Relaxed structures: Sr2PH

In Sr2PH, one Sr atom in 18 (6-fold site) was replaced by Ca or Ba. All runs used one cell of 36 atoms, in which the atoms and the lattice relaxed.

Ca substituting for Sr (6-fold site) in Sr2PH (P3m1), 1 in 18, relaxed in PBEsol (VASP):
{"group": "R3m", "cell": {"a": 13.151, "c": 20.5}, "sites": [["Ca", "3a", 0, 0, 0.8564], ["H", "9b", 0.2182, 0.1091, 0.7874], ["H", "9b", 0.2217, 0.4435, 0.1187], ["H", "9b", 0.2221, 0.4442, 0.7864], ["P", "9b", 0.1095, 0.219, 0.9277], ["P", "9b", 0.1101, 0.5551, 0.9288], ["P", "9b", 0.111, 0.2221, 0.5947], ["Sr", "3a", 0, 0, 0.1815], ["Sr", "3a", 0, 0, 0.5137], ["Sr", "9b", 0.2205, 0.1103, 0.6649], ["Sr", "9b", 0.2214, 0.4428, 0.9969], ["Sr", "9b", 0.2219, 0.4438, 0.6645], ["Sr", "18c", 0.0013, 0.3341, 0.5141]]}

Ba substituting for Sr (6-fold site) in Sr2PH (P3m1), 1 in 18, relaxed in PBEsol (VASP):
{"group": "R3m", "cell": {"a": 13.247, "c": 20.503}, "sites": [["Ba", "3a", 0, 0, 0.1718], ["H", "9b", 0.2117, 0.4233, 0.7858], ["H", "9b", 0.22, 0.11, 0.4524], ["H", "9b", 0.2204, 0.1102, 0.787], ["P", "9b", 0.1098, 0.5549, 0.928], ["P", "9b", 0.1106, 0.2212, 0.5948], ["P", "9b", 0.1108, 0.2217, 0.9317], ["Sr", "3a", 0, 0, 0.5138], ["Sr", "3a", 0, 0, 0.8508], ["Sr", "9b", 0.2202, 0.4405, 0.665], ["Sr", "9b", 0.2206, 0.1103, 0.3306], ["Sr", "9b", 0.2214, 0.1107, 0.6642], ["Sr", "18c", 0.0026, 0.3352, 0.5151]]}
